Relaxed point defects in MnFe6Co5 (Cmmm)

Each is one defect in a periodic cell, named by the atoms that it adds and removes. Nearby atoms may have rearranged, and its site needn't be the most stable one. Unless it was free, the lattice is the bulk crystal's, which may come from another functional.

Mo in place of one Co atom (Co29Fe36Mn6Mo, net moment 171.4 μB), relaxed in r2SCAN:
72
Lattice="-6.0412 -6.0451 5.6935 -6.0412 6.0451 5.6935 -6.0412 6.0451 -5.6935" pbc="T T T"
Mn -6.041 6.045 -5.678
Co -8.064 4.017 -2.847
Co -4.018 4.017 -2.847
Mo -6.041 6.045 -2.847
Fe -8.059 2.039 -1.44
Fe -4.024 2.039 -1.44
Fe -10.071 4.003 -1.44
Fe -6.041 3.954 -1.406
Fe -8.102 6.045 -1.426
Fe -10.071 8.087 -1.44
Co -10.064 2.008 -0.006
Co -6.041 1.989 0.009
Co -2.018 2.008 -0.006
Co -8.06 4.037 0.006
Mn -10.078 6.045 0.008
Mn -6.041 6.045 -0.016
Co -8.06 8.053 0.006
Fe -10.022 0 1.426
Fe -2.06 0 1.426
Fe -8.053 2.042 1.44
Fe -4.03 2.042 1.44
Fe -12.082 2.091 1.406
Fe -10.065 4.007 1.44
Fe -6.041 4.008 1.437
Fe -10.065 8.084 1.44
Fe -12.082 9.999 1.406
Fe -6.041 0 1.462
Fe -12.082 6.045 1.46
Fe -8.049 6.045 1.455
Co -6.041 -2.022 2.847
Co -8.045 0 2.847
Co -4.037 0 2.847
Co -14.106 2.028 2.847
Co -10.059 2.028 2.847
Co -6.041 2.022 2.847
Co -12.082 4.038 2.847
Co -8.05 4.03 2.847
Co -4.032 4.03 2.847
Co -14.102 6.045 2.847
Co -10.063 6.045 2.847
Co -6.041 6.045 2.847
Co -12.082 8.053 2.847
Fe -6.041 0 4.232
Fe -16.116 6.045 4.238
Fe -12.082 6.045 4.233
Fe -8.049 6.045 4.238
Fe -6.041 -4.008 4.256
Fe -8.053 -2.042 4.254
Fe -10.022 0 4.268
Fe -8.053 2.042 4.254
Fe -12.082 2.091 4.287
Fe -14.1 4.007 4.253
Fe -10.065 4.007 4.253
Fe -6.041 4.008 4.256
Co -10.064 -2.008 5.699
Co -6.041 -1.989 5.685
Mn -8.046 0 5.701
Co -10.064 2.008 5.699
Co -6.041 1.989 5.685
Co -16.105 4.037 5.688
Co -8.06 4.037 5.688
Co -12.082 4.056 5.702
Mn -14.087 6.045 5.686
Mn -10.078 6.045 5.686
Fe -8.059 -2.039 7.134
Fe -10.074 0 7.149
Fe -12.082 2.037 7.131
Fe -8.059 2.039 7.134
Fe -14.094 4.003 7.133
Fe -10.071 4.003 7.133
Co -14.092 2.015 8.54
Co -10.073 2.015 8.54

Sc in place of one Mn atom (Co30Fe36Mn5Sc, net moment 170.5 μB), relaxed in r2SCAN:
72
Lattice="-6.0412 -6.0451 5.6935 -6.0412 6.0451 5.6935 -6.0412 6.0451 -5.6935" pbc="T T T"
Co -8.058 4.024 -2.841
Co -4.025 4.024 -2.841
Co -6.041 6.045 -2.817
Fe -8.054 2.041 -1.437
Fe -4.029 2.041 -1.437
Fe -10.068 4.008 -1.437
Fe -6.041 4 -1.432
Fe -8.06 6.045 -1.448
Fe -10.068 8.083 -1.437
Mn -8.058 0 0
Mn -4.025 0 0
Sc 0 0 0
Co -10.051 2.022 0
Co -6.041 1.999 0
Co -2.031 2.022 0
Co -8.053 4.043 0
Mn -10.071 6.045 0
Mn -6.041 6.045 0
Co -8.053 8.047 0
Fe -6.041 0 1.45
Fe -8.054 2.041 1.437
Fe -4.029 2.041 1.437
Fe -10.068 4.008 1.437
Fe -6.041 4 1.432
Fe -8.06 6.045 1.448
Fe -10.068 8.083 1.437
Fe -10.026 0 1.495
Fe -2.057 0 1.495
Fe -12.082 2.088 1.473
Fe -12.082 6.045 1.45
Fe -12.082 10.002 1.473
Co -6.041 -2.005 2.838
Co -6.041 2.005 2.838
Co -8.058 4.024 2.841
Co -4.025 4.024 2.841
Co -14.085 6.045 2.838
Co -10.08 6.045 2.838
Co -6.041 6.045 2.817
Co -8.043 0 2.855
Co -4.039 0 2.855
Co -14.099 2.021 2.852
Co -10.066 2.021 2.852
Co -12.082 4.04 2.856
Co -12.082 8.05 2.856
Fe -6.041 -3.957 4.221
Fe -10.064 0 4.245
Fe -6.041 0 4.243
Fe -6.041 3.957 4.221
Fe -16.067 6.045 4.198
Fe -12.082 6.045 4.244
Fe -8.098 6.045 4.198
Fe -8.055 -2.038 4.256
Fe -12.082 2.045 4.261
Fe -8.055 2.038 4.256
Fe -14.095 4.005 4.256
Fe -10.07 4.005 4.256
Co -10.071 -2.002 5.694
Co -6.041 -1.999 5.694
Mn -8.053 0 5.694
Co -10.071 2.002 5.694
Co -6.041 1.999 5.694
Co -16.092 4.023 5.694
Co -12.082 4.046 5.694
Co -8.072 4.023 5.694
Fe -8.055 -2.038 7.131
Fe -10.064 0 7.142
Fe -12.082 2.045 7.126
Fe -8.055 2.038 7.131
Fe -14.095 4.005 7.131
Fe -10.07 4.005 7.131
Co -14.099 2.021 8.535
Co -10.066 2.021 8.535

Sc in place of one Fe atom (Co30Fe35Mn6Sc, net moment 171 μB), relaxed in r2SCAN:
72
Lattice="-6.0412 -6.0451 5.6935 -6.0412 6.0451 5.6935 -6.0412 6.0451 -5.6935" pbc="T T T"
Co -8.056 4.023 -2.847
Co -4.027 4.023 -2.847
Co -6.041 5.978 -2.798
Co -8.119 8.062 -2.801
Fe -8.039 2.041 -1.45
Fe -4.043 2.041 -1.45
Fe -8.059 6.04 -1.45
Fe -10.065 4.006 -1.445
Fe -6.041 3.989 -1.426
Fe -10.085 8.085 -1.427
Co -10.002 1.999 -0.049
Co -6.041 2.001 0.007
Co -2.081 1.999 -0.049
Co -8.051 4.043 0
Mn -10.068 6.048 0.002
Mn -6.041 6.043 0.008
Co -12.082 8.049 0.007
Co -8.058 8.047 0.007
Sc -12.082 2.028 1.429
Fe -8.049 2.041 1.44
Fe -4.033 2.041 1.44
Fe -10.05 4.02 1.438
Fe -6.041 4.003 1.437
Fe -10.07 8.088 1.438
Fe -12.082 10.046 1.438
Fe -10.051 -0.015 1.457
Fe -6.041 0.001 1.456
Fe -2.032 -0.015 1.457
Fe -8.054 6.046 1.456
Fe -12.082 6.052 1.458
Co -6.041 -2.013 2.84
Co -8.049 -0.001 2.848
Co -4.033 -0.001 2.848
Co -6.041 2.019 2.843
Co -8.05 4.028 2.846
Co -4.032 4.028 2.846
Co -14.098 6.05 2.847
Co -10.067 6.05 2.847
Co -6.041 6.044 2.841
Co -12.082 8.065 2.842
Co -8.058 8.064 2.84
Co -10.005 2.017 2.892
Co -12.082 4.087 2.891
Fe -6.041 -4.002 4.227
Fe -8.058 -2.039 4.249
Fe -10.064 -0.005 4.243
Fe -6.041 0.016 4.229
Fe -6.041 3.985 4.24
Fe -16.107 6.04 4.23
Fe -8.058 6.04 4.23
Fe -12.082 6.061 4.247
Fe -12.082 2.04 4.28
Fe -8.039 2.04 4.267
Fe -14.1 4.004 4.259
Fe -10.064 4.004 4.259
Co -6.041 -1.936 5.649
Co -10.073 -2.002 5.694
Mn -8.056 0.003 5.695
Co -10.065 2.002 5.701
Co -16.111 4.041 5.694
Co -12.082 4.048 5.7
Co -8.054 4.041 5.694
Mn -14.093 6.043 5.693
Mn -10.071 6.043 5.693
Mn -6.041 6.002 5.66
Fe -8.073 -2.025 7.131
Fe -10.07 0.001 7.149
Fe -12.082 2.044 7.132
Fe -8.054 2.043 7.132
Fe -14.096 4.002 7.132
Fe -10.069 4.002 7.132
Co -10.065 2.018 8.534

Sc in place of one Co atom (Co29Fe36Mn6Sc, net moment 172 μB), relaxed in r2SCAN:
72
Lattice="-6.0412 -6.0451 5.6935 -6.0412 6.0451 5.6935 -6.0412 6.0451 -5.6935" pbc="T T T"
Co -8.03 4.03 -2.86
Co -4.046 4.03 -2.86
Co -6.038 6.031 -2.831
Co -8.059 8.054 -2.829
Fe -9.992 4.001 -1.5
Fe -8.05 6.042 -1.451
Fe -8.048 2.041 -1.437
Fe -4.028 2.041 -1.436
Fe -6.038 4.011 -1.426
Fe -10.068 8.091 -1.437
Mn -12.079 0.005 0.001
Mn -8.055 0.003 0.001
Mn -4.021 0.003 0.001
Co -10.06 1.996 0.001
Co -6.038 2.007 0.001
Co -2.015 1.996 0.001
Co -8.044 4.043 0.001
Sc -12.079 4.074 0.001
Mn -10.084 6.032 0.001
Co -8.061 8.042 0.001
Co -12.079 8.062 0.001
Fe -6.038 0.006 1.442
Fe -8.048 2.041 1.439
Fe -4.028 2.041 1.439
Fe -6.038 4.011 1.429
Fe -10.068 8.091 1.439
Fe -12.079 10.053 1.432
Fe -10.066 0 1.455
Fe -2.01 0 1.455
Fe -12.079 1.979 1.508
Fe -9.992 4.001 1.503
Fe -8.049 6.042 1.454
Fe -12.079 6.13 1.529
Co -6.038 -2.015 2.82
Co -8.06 0.007 2.835
Co -4.015 0.007 2.835
Co -6.038 2.046 2.83
Co -6.038 6.031 2.834
Co -8.059 8.054 2.831
Co -10.058 2.009 2.865
Co -12.079 4.03 2.876
Co -8.03 4.03 2.862
Co -4.046 4.03 2.862
Co -14.101 6.052 2.861
Co -10.056 6.052 2.862
Co -12.079 8.091 2.866
Fe -6.038 -4.066 4.188
Fe -8.125 -2.044 4.194
Fe -10.067 -0.003 4.243
Fe -6.038 0.085 4.167
Fe -16.107 6.045 4.241
Fe -8.051 6.045 4.241
Fe -12.079 2.043 4.269
Fe -8.049 2.046 4.257
Fe -14.097 4.004 4.267
Fe -10.061 4.004 4.267
Fe -6.038 4.007 4.264
Fe -12.079 6.051 4.254
Co -10.073 -2.002 5.695
Mn -12.079 0.003 5.695
Mn -8.033 -0.013 5.695
Co -10.056 1.997 5.695
Co -16.11 4.047 5.695
Co -12.079 4.045 5.695
Co -8.048 4.047 5.695
Fe -10.067 -0.003 7.147
Fe -12.079 2.043 7.12
Fe -8.049 2.046 7.133
Fe -14.097 4.004 7.123
Fe -10.061 4.004 7.123
Fe -8.125 -2.044 7.196
Co -10.058 2.009 8.525
